Relaxed structures from a DFT study of these cases:
- a 2-atom Ta cluster on Cu(100)
- a single Ta adatom on Cu(100)
- a 3-atom Ta cluster on Cu(100)
- a 4-atom Ta cluster on Cu(100)
- a 5-atom Ta cluster on Cu(100)
- a 6-atom Ta cluster on Cu(100)

They can include metastable forms and reference structures, such as a clean host or a free molecule. Learned potentials proposed many of the starting structures, and made any amorphous part.

A slab (Cu80Ta4, net moment 0.4 μB), relaxed in r2SCAN+rVV10 with the first 32 atoms held:
84
Lattice="10.0709 0 0 0 10.0709 0 0 0 25.6" pbc="T T F"
Cu 0 0 2
Cu 2.518 0 2
Cu 5.035 0 2
Cu 7.553 0 2
Cu 0 2.518 2
Cu 2.518 2.518 2
Cu 5.035 2.518 2
Cu 7.553 2.518 2
Cu 0 5.035 2
Cu 2.518 5.035 2
Cu 5.035 5.035 2
Cu 7.553 5.035 2
Cu 0 7.553 2
Cu 2.518 7.553 2
Cu 5.035 7.553 2
Cu 7.553 7.553 2
Cu 1.259 1.259 3.78
Cu 3.777 1.259 3.78
Cu 6.294 1.259 3.78
Cu 8.812 1.259 3.78
Cu 1.259 3.777 3.78
Cu 3.777 3.777 3.78
Cu 6.294 3.777 3.78
Cu 8.812 3.777 3.78
Cu 1.259 6.294 3.78
Cu 3.777 6.294 3.78
Cu 6.294 6.294 3.78
Cu 8.812 6.294 3.78
Cu 1.259 8.812 3.78
Cu 3.777 8.812 3.78
Cu 6.294 8.812 3.78
Cu 8.812 8.812 3.78
Cu 0.002 0.006 5.563
Cu 2.529 0.011 5.564
Cu 5.042 0.009 5.564
Cu 7.549 0 5.564
Cu 0.005 2.518 5.564
Cu 2.527 2.525 5.563
Cu 5.028 2.511 5.569
Cu 7.553 2.511 5.568
Cu 2.518 5.031 5.564
Cu 5.029 5.035 5.568
Cu 7.549 5.032 5.577
Cu 10.065 5.029 5.562
Cu 7.547 7.547 5.562
Cu 10.066 7.548 5.564
Cu 2.524 7.555 5.563
Cu 5.036 7.558 5.565
Cu 1.281 1.282 7.344
Cu 6.269 3.751 7.333
Cu 1.257 6.269 7.323
Cu 1.274 8.827 7.309
Cu 3.8 8.834 7.345
Cu 8.787 8.81 7.323
Cu 6.306 1.245 7.371
Cu 3.784 1.266 7.382
Cu 8.817 1.254 7.354
Cu 1.257 3.781 7.366
Cu 3.763 3.789 7.371
Cu 8.829 3.761 7.353
Cu 3.771 6.299 7.354
Cu 6.279 6.312 7.353
Cu 8.8 6.282 7.358
Cu 6.299 8.811 7.367
Cu 7.488 4.97 9.007
Cu 0.015 7.567 8.974
Cu 0.049 0.034 9.072
Cu 2.53 0.013 9.11
Cu 0 2.482 9.123
Cu 5.043 2.525 9.099
Cu 7.563 2.506 9.114
Cu 2.514 2.551 9.11
Cu 5.023 5.045 9.115
Cu 2.552 7.602 9.073
Cu 5.001 7.553 9.125
Cu 5.069 10.068 9.11
Cu 7.599 0.003 9.154
Cu 0.03 4.931 9.215
Cu 2.52 5.081 9.154
Cu 7.451 7.584 9.215
Ta 8.587 6.07 11.007
Ta 1.105 6.639 11.007
Ta 9.16 8.658 11.007
Ta 9.713 7.195 13.055

A slab (Cu80Ta4), relaxed in RPBE with the first 32 atoms held:
84
Lattice="10.3891 0 0 0 10.3891 0 0 0 26.409" pbc="T T F"
Cu 0 0 2.063
Cu 2.598 0 2.063
Cu 5.194 0 2.063
Cu 7.792 0 2.063
Cu 0 2.598 2.063
Cu 2.598 2.598 2.063
Cu 5.194 2.598 2.063
Cu 7.792 2.598 2.063
Cu 0 5.194 2.063
Cu 2.598 5.194 2.063
Cu 5.194 5.194 2.063
Cu 7.792 5.194 2.063
Cu 0 7.792 2.063
Cu 2.598 7.792 2.063
Cu 5.194 7.792 2.063
Cu 7.792 7.792 2.063
Cu 1.299 1.299 3.9
Cu 3.896 1.299 3.9
Cu 6.493 1.299 3.9
Cu 9.091 1.299 3.9
Cu 1.299 3.896 3.9
Cu 3.896 3.896 3.9
Cu 6.493 3.896 3.9
Cu 9.091 3.896 3.9
Cu 1.299 6.493 3.9
Cu 3.896 6.493 3.9
Cu 6.493 6.493 3.9
Cu 9.091 6.493 3.9
Cu 1.299 9.091 3.9
Cu 3.896 9.091 3.9
Cu 6.493 9.091 3.9
Cu 9.091 9.091 3.9
Cu 7.791 0.001 5.732
Cu 10.385 0 5.735
Cu 0 2.598 5.735
Cu 2.595 2.597 5.738
Cu 5.195 2.597 5.743
Cu 7.795 2.598 5.738
Cu 0.005 5.195 5.736
Cu 2.598 5.194 5.732
Cu 5.195 5.198 5.738
Cu 7.8 5.203 5.742
Cu 0 7.792 5.72
Cu 2.598 7.787 5.735
Cu 5.195 7.792 5.735
Cu 7.792 7.796 5.735
Cu 2.589 10.381 5.742
Cu 5.194 10.386 5.738
Cu 9.118 6.52 7.548
Cu 1.272 9.064 7.548
Cu 1.289 1.311 7.573
Cu 3.886 1.288 7.561
Cu 6.502 1.29 7.56
Cu 9.078 1.303 7.586
Cu 1.312 3.892 7.586
Cu 3.887 3.905 7.56
Cu 6.504 3.906 7.562
Cu 9.101 3.884 7.573
Cu 1.321 6.471 7.584
Cu 3.901 6.481 7.587
Cu 6.481 6.503 7.573
Cu 3.908 9.081 7.573
Cu 6.489 9.103 7.587
Cu 9.068 9.113 7.584
Cu 5.195 2.597 9.259
Cu 7.863 5.265 9.288
Cu 0 7.792 9.34
Cu 2.527 10.319 9.288
Cu 7.771 0.021 9.44
Cu 10.365 0.002 9.355
Cu 0 2.597 9.379
Cu 0.024 5.193 9.355
Cu 2.618 5.174 9.44
Cu 2.599 7.768 9.355
Cu 5.195 7.792 9.379
Cu 7.79 7.816 9.355
Cu 2.54 2.617 9.454
Cu 7.849 2.577 9.454
Cu 5.175 5.252 9.454
Cu 5.214 10.332 9.454
Ta 3.711 1.114 11.256
Ta 6.679 4.081 11.256
Ta 6.183 1.608 11.517
Ta 4.206 3.586 11.517

A slab (Cu80Ta4), relaxed in PBEsol with the first 32 atoms held:
84
Lattice="10.08 0 0 0 10.08 0 0 0 25.623" pbc="T T F"
Cu 0 0 2.002
Cu 2.52 0 2.002
Cu 5.04 0 2.002
Cu 7.56 0 2.002
Cu 0 2.52 2.002
Cu 2.52 2.52 2.002
Cu 5.04 2.52 2.002
Cu 7.56 2.52 2.002
Cu 0 5.04 2.002
Cu 2.52 5.04 2.002
Cu 5.04 5.04 2.002
Cu 7.56 5.04 2.002
Cu 0 7.56 2.002
Cu 2.52 7.56 2.002
Cu 5.04 7.56 2.002
Cu 7.56 7.56 2.002
Cu 1.26 1.26 3.783
Cu 3.78 1.26 3.783
Cu 6.3 1.26 3.783
Cu 8.82 1.26 3.783
Cu 1.26 3.78 3.783
Cu 3.78 3.78 3.783
Cu 6.3 3.78 3.783
Cu 8.82 3.78 3.783
Cu 1.26 6.3 3.783
Cu 3.78 6.3 3.783
Cu 6.3 6.3 3.783
Cu 8.82 6.3 3.783
Cu 1.26 8.82 3.783
Cu 3.78 8.82 3.783
Cu 6.3 8.82 3.783
Cu 8.82 8.82 3.783
Cu 0 7.56 5.548
Cu 7.558 0.002 5.563
Cu 10.075 0 5.565
Cu 0 2.52 5.565
Cu 2.519 2.518 5.57
Cu 5.04 2.52 5.577
Cu 7.561 2.522 5.57
Cu 0.005 5.04 5.565
Cu 2.522 5.039 5.563
Cu 5.042 5.042 5.57
Cu 7.568 5.048 5.573
Cu 2.52 7.555 5.565
Cu 5.04 7.56 5.565
Cu 7.56 7.565 5.565
Cu 2.512 10.072 5.573
Cu 5.038 10.079 5.57
Cu 3.767 1.247 7.345
Cu 6.31 1.25 7.342
Cu 1.246 1.269 7.348
Cu 3.77 3.79 7.342
Cu 6.313 3.793 7.345
Cu 8.834 3.771 7.348
Cu 6.291 6.314 7.348
Cu 8.851 6.331 7.324
Cu 1.23 8.79 7.324
Cu 3.789 8.806 7.348
Cu 8.811 1.263 7.36
Cu 1.27 3.777 7.361
Cu 1.281 6.279 7.36
Cu 3.783 6.291 7.361
Cu 6.297 8.829 7.361
Cu 8.799 8.841 7.359
Cu 5.04 2.52 8.989
Cu 7.638 5.118 9.015
Cu 2.442 10.002 9.015
Cu 10.053 0.003 9.088
Cu 0 2.52 9.114
Cu 0.027 5.037 9.088
Cu 2.523 7.533 9.088
Cu 0 7.56 9.072
Cu 5.04 7.56 9.114
Cu 7.557 7.587 9.088
Cu 7.543 0.017 9.162
Cu 2.459 2.537 9.166
Cu 7.621 2.503 9.166
Cu 2.537 5.023 9.162
Cu 5.023 5.101 9.166
Cu 5.057 10.019 9.166
Ta 3.575 1.055 10.94
Ta 6.505 3.985 10.94
Ta 6.02 1.54 11.176
Ta 4.061 3.5 11.176

A slab (Cu80Ta4), relaxed in RPBE with the first 32 atoms held:
84
Lattice="10.3891 0 0 0 10.3891 0 0 0 26.409" pbc="T T F"
Cu 0 0 2.063
Cu 2.598 0 2.063
Cu 5.194 0 2.063
Cu 7.792 0 2.063
Cu 0 2.598 2.063
Cu 2.598 2.598 2.063
Cu 5.194 2.598 2.063
Cu 7.792 2.598 2.063
Cu 0 5.194 2.063
Cu 2.598 5.194 2.063
Cu 5.194 5.194 2.063
Cu 7.792 5.194 2.063
Cu 0 7.792 2.063
Cu 2.598 7.792 2.063
Cu 5.194 7.792 2.063
Cu 7.792 7.792 2.063
Cu 1.299 1.299 3.9
Cu 3.896 1.299 3.9
Cu 6.493 1.299 3.9
Cu 9.091 1.299 3.9
Cu 1.299 3.896 3.9
Cu 3.896 3.896 3.9
Cu 6.493 3.896 3.9
Cu 9.091 3.896 3.9
Cu 1.299 6.493 3.9
Cu 3.896 6.493 3.9
Cu 6.493 6.493 3.9
Cu 9.091 6.493 3.9
Cu 1.299 9.091 3.9
Cu 3.896 9.091 3.9
Cu 6.493 9.091 3.9
Cu 9.091 9.091 3.9
Cu 0 0.008 5.732
Cu 2.61 0.013 5.734
Cu 5.203 0.008 5.739
Cu 7.786 0.001 5.736
Cu 0.005 2.599 5.74
Cu 2.605 2.605 5.738
Cu 5.189 2.592 5.744
Cu 7.792 2.591 5.743
Cu 2.598 5.188 5.736
Cu 5.188 5.195 5.744
Cu 10.383 5.186 5.733
Cu 2.605 7.792 5.732
Cu 5.196 7.796 5.739
Cu 7.783 7.785 5.733
Cu 10.383 7.785 5.734
Cu 7.788 5.19 5.751
Cu 1.295 6.464 7.541
Cu 1.315 9.106 7.522
Cu 9.061 9.087 7.541
Cu 1.319 1.319 7.572
Cu 3.905 1.308 7.604
Cu 6.509 1.282 7.6
Cu 9.096 1.29 7.582
Cu 1.292 3.904 7.604
Cu 3.879 3.912 7.6
Cu 6.473 3.875 7.565
Cu 9.111 3.885 7.589
Cu 3.887 6.498 7.582
Cu 6.482 6.514 7.588
Cu 9.076 6.479 7.579
Cu 3.916 9.111 7.571
Cu 6.502 9.084 7.603
Cu 0.016 7.806 9.225
Cu 0.049 0.018 9.349
Cu 7.735 5.138 9.3
Cu 2.617 7.842 9.35
Cu 2.615 0.017 9.373
Cu 10.386 2.549 9.398
Cu 2.594 2.634 9.38
Cu 5.2 2.603 9.369
Cu 7.798 2.587 9.383
Cu 5.184 5.201 9.382
Cu 2.595 5.256 9.443
Cu 5.142 7.79 9.397
Cu 5.231 10.386 9.379
Cu 7.853 10.387 9.442
Cu 0.032 5.088 9.527
Cu 7.685 7.823 9.526
Ta 1.092 6.891 11.344
Ta 9.49 8.879 11.346
Ta 8.89 6.292 11.354
Ta 10.016 7.414 13.446

A slab (Cu80Ta4), relaxed in PBEsol with the first 32 atoms held:
84
Lattice="10.08 0 0 0 10.08 0 0 0 25.623" pbc="T T F"
Cu 0 0 2.002
Cu 2.52 0 2.002
Cu 5.04 0 2.002
Cu 7.56 0 2.002
Cu 0 2.52 2.002
Cu 2.52 2.52 2.002
Cu 5.04 2.52 2.002
Cu 7.56 2.52 2.002
Cu 0 5.04 2.002
Cu 2.52 5.04 2.002
Cu 5.04 5.04 2.002
Cu 7.56 5.04 2.002
Cu 0 7.56 2.002
Cu 2.52 7.56 2.002
Cu 5.04 7.56 2.002
Cu 7.56 7.56 2.002
Cu 1.26 1.26 3.783
Cu 3.78 1.26 3.783
Cu 6.3 1.26 3.783
Cu 8.82 1.26 3.783
Cu 1.26 3.78 3.783
Cu 3.78 3.78 3.783
Cu 6.3 3.78 3.783
Cu 8.82 3.78 3.783
Cu 1.26 6.3 3.783
Cu 3.78 6.3 3.783
Cu 6.3 6.3 3.783
Cu 8.82 6.3 3.783
Cu 1.26 8.82 3.783
Cu 3.78 8.82 3.783
Cu 6.3 8.82 3.783
Cu 8.82 8.82 3.783
Cu 0.002 0.006 5.565
Cu 2.531 0.011 5.566
Cu 5.047 0.008 5.567
Cu 7.556 0 5.566
Cu 0.005 2.522 5.568
Cu 2.528 2.528 5.567
Cu 5.034 2.514 5.572
Cu 7.56 2.514 5.571
Cu 2.52 5.036 5.567
Cu 5.033 5.04 5.571
Cu 7.557 5.037 5.579
Cu 10.074 5.035 5.565
Cu 2.526 7.561 5.565
Cu 5.041 7.564 5.568
Cu 7.555 7.554 5.564
Cu 10.075 7.555 5.567
Cu 1.281 1.282 7.346
Cu 6.276 3.756 7.337
Cu 1.258 6.275 7.326
Cu 1.277 8.836 7.312
Cu 3.802 8.841 7.347
Cu 8.796 8.818 7.326
Cu 6.313 1.245 7.372
Cu 3.788 1.268 7.38
Cu 8.825 1.253 7.357
Cu 1.257 3.788 7.372
Cu 3.765 3.794 7.373
Cu 8.836 3.767 7.357
Cu 3.772 6.305 7.359
Cu 6.287 6.316 7.357
Cu 8.807 6.287 7.363
Cu 6.307 8.817 7.371
Cu 7.494 4.975 9.017
Cu 0.018 7.577 8.974
Cu 0.051 0.032 9.078
Cu 2.536 0.016 9.104
Cu 0 2.486 9.12
Cu 5.047 2.527 9.096
Cu 7.569 2.505 9.11
Cu 2.517 2.553 9.107
Cu 5.024 5.049 9.11
Cu 2.553 7.611 9.08
Cu 5.005 7.561 9.12
Cu 5.073 10.077 9.107
Cu 7.607 -0.001 9.159
Cu 0.026 4.938 9.225
Cu 2.518 5.087 9.161
Cu 7.457 7.587 9.223
Ta 8.597 6.079 11.008
Ta 1.099 6.647 11.006
Ta 9.166 8.66 11.004
Ta 9.725 7.21 13.045

A slab (Cu80Ta5, net moment 1.5 μB), relaxed in r2SCAN+rVV10 with the first 32 atoms held:
85
Lattice="10.0709 0 0 0 10.0709 0 0 0 25.6" pbc="T T F"
Cu 0 0 2
Cu 2.518 0 2
Cu 5.035 0 2
Cu 7.553 0 2
Cu 0 2.518 2
Cu 2.518 2.518 2
Cu 5.035 2.518 2
Cu 7.553 2.518 2
Cu 0 5.035 2
Cu 2.518 5.035 2
Cu 5.035 5.035 2
Cu 7.553 5.035 2
Cu 0 7.553 2
Cu 2.518 7.553 2
Cu 5.035 7.553 2
Cu 7.553 7.553 2
Cu 1.259 1.259 3.78
Cu 3.777 1.259 3.78
Cu 6.294 1.259 3.78
Cu 8.812 1.259 3.78
Cu 1.259 3.777 3.78
Cu 3.777 3.777 3.78
Cu 6.294 3.777 3.78
Cu 8.812 3.777 3.78
Cu 1.259 6.294 3.78
Cu 3.777 6.294 3.78
Cu 6.294 6.294 3.78
Cu 8.812 6.294 3.78
Cu 1.259 8.812 3.78
Cu 3.777 8.812 3.78
Cu 6.294 8.812 3.78
Cu 8.812 8.812 3.78
Cu 5.037 0.011 5.564
Cu 7.554 0.011 5.57
Cu 2.503 2.495 5.562
Cu 5.043 2.511 5.557
Cu 7.541 2.514 5.569
Cu 10.05 2.498 5.561
Cu 2.519 5.037 5.572
Cu 7.557 5.036 5.572
Cu 10.058 5.029 5.561
Cu 5.045 5.051 5.574
Cu 0.004 7.551 5.565
Cu 2.523 7.567 5.557
Cu 5.051 7.574 5.567
Cu 7.572 7.561 5.573
Cu 0.001 10.059 5.551
Cu 2.512 10.066 5.569
Cu 1.216 1.21 7.343
Cu 1.213 3.741 7.298
Cu 3.795 3.748 7.282
Cu 1.254 6.306 7.323
Cu 3.792 6.358 7.316
Cu 6.306 8.846 7.345
Cu 8.862 8.819 7.336
Cu 3.771 1.252 7.353
Cu 6.269 1.29 7.386
Cu 8.782 1.257 7.379
Cu 6.294 3.784 7.359
Cu 8.781 3.754 7.364
Cu 6.33 6.321 7.351
Cu 8.834 6.271 7.371
Cu 1.286 8.778 7.385
Cu 3.782 8.831 7.368
Cu 2.524 4.989 8.909
Cu 2.434 2.462 9.028
Cu 5.021 5.093 9.015
Cu 7.67 7.628 9.044
Cu 2.52 0.001 9.124
Cu 7.549 0.013 9.108
Cu 5.031 0.053 9.132
Cu 10.013 2.478 9.111
Cu 10.063 4.966 9.126
Cu 10.067 10.021 9.109
Cu 4.948 2.542 9.198
Cu 7.467 2.516 9.189
Cu 7.603 4.984 9.195
Cu 0.06 7.48 9.206
Cu 2.559 7.575 9.233
Cu 5.089 7.67 9.151
Ta 1.543 5.895 10.975
Ta 6.537 6.468 10.961
Ta 3.303 3.79 11.065
Ta 5.835 4.08 11.195
Ta 4.016 6.343 11.218

A slab (Cu80Ta5, net moment 1.2 μB), relaxed in r2SCAN+rVV10 with the first 32 atoms held:
85
Lattice="10.0709 0 0 0 10.0709 0 0 0 25.6" pbc="T T F"
Cu 0 0 2
Cu 2.518 0 2
Cu 5.035 0 2
Cu 7.553 0 2
Cu 0 2.518 2
Cu 2.518 2.518 2
Cu 5.035 2.518 2
Cu 7.553 2.518 2
Cu 0 5.035 2
Cu 2.518 5.035 2
Cu 5.035 5.035 2
Cu 7.553 5.035 2
Cu 0 7.553 2
Cu 2.518 7.553 2
Cu 5.035 7.553 2
Cu 7.553 7.553 2
Cu 1.259 1.259 3.78
Cu 3.777 1.259 3.78
Cu 6.294 1.259 3.78
Cu 8.812 1.259 3.78
Cu 1.259 3.777 3.78
Cu 3.777 3.777 3.78
Cu 6.294 3.777 3.78
Cu 8.812 3.777 3.78
Cu 1.259 6.294 3.78
Cu 3.777 6.294 3.78
Cu 6.294 6.294 3.78
Cu 8.812 6.294 3.78
Cu 1.259 8.812 3.78
Cu 3.777 8.812 3.78
Cu 6.294 8.812 3.78
Cu 8.812 8.812 3.78
Cu 5.034 0.002 5.568
Cu 2.498 2.531 5.564
Cu 5.027 2.533 5.567
Cu 7.565 2.525 5.554
Cu 10.062 2.51 5.568
Cu 2.515 5.049 5.566
Cu 5.039 5.047 5.566
Cu 7.568 5.034 5.574
Cu 10.069 5.032 5.571
Cu 0.005 7.549 5.56
Cu 2.516 7.549 5.564
Cu 5.043 7.546 5.561
Cu 7.568 7.542 5.568
Cu 2.497 10.067 5.563
Cu 7.566 10.061 5.555
Cu 10.066 10.059 5.57
Cu 3.728 1.28 7.298
Cu 6.325 1.282 7.279
Cu 1.244 3.788 7.348
Cu 3.765 3.821 7.336
Cu 6.303 3.792 7.349
Cu 3.769 8.8 7.319
Cu 6.324 8.796 7.318
Cu 8.796 1.232 7.369
Cu 1.229 1.253 7.357
Cu 8.805 3.736 7.375
Cu 1.291 6.3 7.375
Cu 3.788 6.309 7.374
Cu 6.3 6.284 7.357
Cu 8.845 6.292 7.357
Cu 1.249 8.791 7.354
Cu 8.811 8.805 7.384
Cu 5.07 0.059 8.938
Cu 5.005 2.531 8.995
Cu 10.033 0.001 9.131
Cu 10.046 2.501 9.136
Cu 2.44 2.564 9.093
Cu 0.024 5.027 9.104
Cu 7.612 5.03 9.077
Cu 0.035 7.546 9.109
Cu 7.582 7.509 9.114
Cu 5.091 7.579 9.111
Cu 2.454 10.016 9.085
Cu 7.557 2.391 9.201
Cu 2.523 5.052 9.16
Cu 5.027 5.123 9.211
Cu 2.575 7.55 9.201
Cu 7.507 10.018 9.186
Ta 6.4 3.789 10.974
Ta 4.162 9.129 10.965
Ta 3.933 3.554 11.124
Ta 3.017 1.208 11.237
Ta 5.723 1.286 11.22

A slab (Cu80Ta5), relaxed in r2SCAN+rVV10 with the first 32 atoms held:
85
Lattice="10.0709 0 0 0 10.0709 0 0 0 25.6" pbc="T T F"
Cu 0 0 2
Cu 2.518 0 2
Cu 5.035 0 2
Cu 7.553 0 2
Cu 0 2.518 2
Cu 2.518 2.518 2
Cu 5.035 2.518 2
Cu 7.553 2.518 2
Cu 0 5.035 2
Cu 2.518 5.035 2
Cu 5.035 5.035 2
Cu 7.553 5.035 2
Cu 0 7.553 2
Cu 2.518 7.553 2
Cu 5.035 7.553 2
Cu 7.553 7.553 2
Cu 1.259 1.259 3.78
Cu 3.777 1.259 3.78
Cu 6.294 1.259 3.78
Cu 8.812 1.259 3.78
Cu 1.259 3.777 3.78
Cu 3.777 3.777 3.78
Cu 6.294 3.777 3.78
Cu 8.812 3.777 3.78
Cu 1.259 6.294 3.78
Cu 3.777 6.294 3.78
Cu 6.294 6.294 3.78
Cu 8.812 6.294 3.78
Cu 1.259 8.812 3.78
Cu 3.777 8.812 3.78
Cu 6.294 8.812 3.78
Cu 8.812 8.812 3.78
Cu 5.031 0.001 5.567
Cu 7.547 0.006 5.57
Cu 0 2.518 5.56
Cu 2.519 2.514 5.567
Cu 5.035 2.518 5.569
Cu 7.552 2.522 5.567
Cu 0.009 5.038 5.56
Cu 2.524 5.029 5.571
Cu 5.04 5.034 5.567
Cu 7.56 5.043 5.572
Cu 2.516 7.544 5.559
Cu 0 7.553 5.556
Cu 5.035 7.553 5.56
Cu 7.555 7.562 5.559
Cu 2.511 10.064 5.572
Cu 10.062 10.069 5.559
Cu 1.235 1.252 7.338
Cu 8.836 3.784 7.338
Cu 6.301 6.318 7.338
Cu 8.839 6.322 7.337
Cu 1.232 8.785 7.337
Cu 3.77 8.788 7.338
Cu 3.766 1.248 7.35
Cu 6.286 1.268 7.353
Cu 8.806 1.274 7.355
Cu 1.265 3.762 7.355
Cu 3.785 3.768 7.353
Cu 6.305 3.787 7.351
Cu 1.272 6.281 7.355
Cu 3.791 6.288 7.355
Cu 6.28 8.818 7.355
Cu 8.799 8.825 7.354
Cu 7.624 5.106 9.048
Cu 2.447 10.001 9.048
Cu 7.533 0.02 9.084
Cu 10.043 0.003 9.104
Cu 0 2.518 9.127
Cu 5.035 2.518 9.066
Cu 0.028 5.032 9.104
Cu 2.538 5.015 9.084
Cu 2.521 7.525 9.104
Cu 0 7.553 9.093
Cu 5.035 7.553 9.128
Cu 7.55 7.581 9.104
Cu 2.433 2.463 9.152
Cu 7.638 2.572 9.152
Cu 5.09 5.12 9.152
Cu 4.981 9.986 9.152
Ta 6.205 1.348 11.037
Ta 3.866 3.687 11.037
Ta 3.578 1.06 11.082
Ta 6.493 3.975 11.082
Ta 5.035 2.518 12.963

A slab (Cu80Ta5), relaxed in RPBE with the first 32 atoms held:
85
Lattice="10.3891 0 0 0 10.3891 0 0 0 26.409" pbc="T T F"
Cu 0 0 2.063
Cu 2.598 0 2.063
Cu 5.194 0 2.063
Cu 7.792 0 2.063
Cu 0 2.598 2.063
Cu 2.598 2.598 2.063
Cu 5.194 2.598 2.063
Cu 7.792 2.598 2.063
Cu 0 5.194 2.063
Cu 2.598 5.194 2.063
Cu 5.194 5.194 2.063
Cu 7.792 5.194 2.063
Cu 0 7.792 2.063
Cu 2.598 7.792 2.063
Cu 5.194 7.792 2.063
Cu 7.792 7.792 2.063
Cu 1.299 1.299 3.9
Cu 3.896 1.299 3.9
Cu 6.493 1.299 3.9
Cu 9.091 1.299 3.9
Cu 1.299 3.896 3.9
Cu 3.896 3.896 3.9
Cu 6.493 3.896 3.9
Cu 9.091 3.896 3.9
Cu 1.299 6.493 3.9
Cu 3.896 6.493 3.9
Cu 6.493 6.493 3.9
Cu 9.091 6.493 3.9
Cu 1.299 9.091 3.9
Cu 3.896 9.091 3.9
Cu 6.493 9.091 3.9
Cu 9.091 9.091 3.9
Cu 5.197 0.012 5.738
Cu 7.792 0.01 5.744
Cu 2.582 2.571 5.73
Cu 5.205 2.589 5.726
Cu 7.777 2.594 5.743
Cu 10.363 2.573 5.73
Cu 2.597 5.194 5.74
Cu 5.208 5.211 5.739
Cu 7.795 5.196 5.745
Cu 10.371 5.186 5.729
Cu 0.003 7.79 5.736
Cu 2.603 7.809 5.726
Cu 5.212 7.818 5.736
Cu 7.81 7.8 5.747
Cu 0.002 10.376 5.725
Cu 2.592 10.384 5.744
Cu 1.244 3.848 7.507
Cu 3.921 3.863 7.49
Cu 1.293 6.504 7.532
Cu 3.915 6.563 7.524
Cu 1.257 1.25 7.572
Cu 3.888 1.3 7.583
Cu 6.463 1.341 7.615
Cu 9.056 1.296 7.604
Cu 6.486 3.913 7.588
Cu 9.052 3.874 7.595
Cu 6.524 6.521 7.581
Cu 9.112 6.464 7.599
Cu 1.335 9.047 7.62
Cu 3.905 9.107 7.6
Cu 6.505 9.123 7.572
Cu 9.148 9.09 7.562
Cu 2.602 5.137 9.13
Cu 2.508 2.547 9.315
Cu 5.153 5.273 9.299
Cu 7.923 7.864 9.318
Cu 7.789 0.009 9.369
Cu 5.192 0.068 9.396
Cu 10.319 2.553 9.38
Cu 0.002 5.121 9.402
Cu 10.385 10.333 9.375
Cu 2.6 10.385 9.389
Cu 5.089 2.647 9.497
Cu 7.686 2.595 9.475
Cu 7.839 5.134 9.486
Cu 0.085 7.698 9.49
Cu 2.663 7.795 9.545
Cu 5.257 7.927 9.45
Ta 6.718 6.654 11.247
Ta 1.674 6.01 11.263
Ta 3.424 3.98 11.386
Ta 5.988 4.253 11.52
Ta 4.183 6.551 11.581

A slab (Cu80Ta5), relaxed in PBEsol with the first 32 atoms held:
85
Lattice="10.08 0 0 0 10.08 0 0 0 25.623" pbc="T T F"
Cu 0 0 2.002
Cu 2.52 0 2.002
Cu 5.04 0 2.002
Cu 7.56 0 2.002
Cu 0 2.52 2.002
Cu 2.52 2.52 2.002
Cu 5.04 2.52 2.002
Cu 7.56 2.52 2.002
Cu 0 5.04 2.002
Cu 2.52 5.04 2.002
Cu 5.04 5.04 2.002
Cu 7.56 5.04 2.002
Cu 0 7.56 2.002
Cu 2.52 7.56 2.002
Cu 5.04 7.56 2.002
Cu 7.56 7.56 2.002
Cu 1.26 1.26 3.783
Cu 3.78 1.26 3.783
Cu 6.3 1.26 3.783
Cu 8.82 1.26 3.783
Cu 1.26 3.78 3.783
Cu 3.78 3.78 3.783
Cu 6.3 3.78 3.783
Cu 8.82 3.78 3.783
Cu 1.26 6.3 3.783
Cu 3.78 6.3 3.783
Cu 6.3 6.3 3.783
Cu 8.82 6.3 3.783
Cu 1.26 8.82 3.783
Cu 3.78 8.82 3.783
Cu 6.3 8.82 3.783
Cu 8.82 8.82 3.783
Cu 5.04 0.011 5.569
Cu 7.56 0.011 5.573
Cu 2.504 2.497 5.563
Cu 5.046 2.512 5.558
Cu 7.545 2.517 5.572
Cu 10.057 2.499 5.563
Cu 2.522 5.04 5.575
Cu 7.563 5.042 5.576
Cu 10.067 5.033 5.562
Cu 5.051 5.055 5.575
Cu 0.005 7.558 5.566
Cu 2.528 7.575 5.559
Cu 5.058 7.583 5.568
Cu 7.579 7.567 5.576
Cu 0.003 10.069 5.555
Cu 2.514 10.075 5.575
Cu 1.21 3.738 7.297
Cu 3.8 3.746 7.281
Cu 1.258 6.313 7.321
Cu 3.802 6.367 7.314
Cu 8.877 8.828 7.336
Cu 6.314 8.854 7.347
Cu 1.214 1.213 7.351
Cu 3.767 1.257 7.362
Cu 6.269 1.295 7.389
Cu 8.786 1.258 7.379
Cu 6.295 3.791 7.365
Cu 8.785 3.757 7.365
Cu 6.336 6.327 7.359
Cu 8.846 6.277 7.373
Cu 1.292 8.782 7.394
Cu 3.789 8.837 7.375
Cu 2.531 4.993 8.89
Cu 2.42 2.467 9.045
Cu 5.014 5.105 9.029
Cu 7.691 7.639 9.042
Cu 7.555 0.015 9.104
Cu 5.036 0.056 9.131
Cu 9.998 2.482 9.12
Cu 0 4.968 9.121
Cu 10.074 10.029 9.109
Cu 2.521 10.075 9.124
Cu 4.939 2.548 9.207
Cu 7.462 2.517 9.194
Cu 7.615 4.987 9.196
Cu 0.076 7.481 9.216
Cu 5.104 7.686 9.163
Cu 2.578 7.571 9.252
Ta 6.551 6.474 10.94
Ta 1.575 5.849 10.955
Ta 3.322 3.817 11.072
Ta 5.856 4.081 11.179
Ta 4.056 6.354 11.237
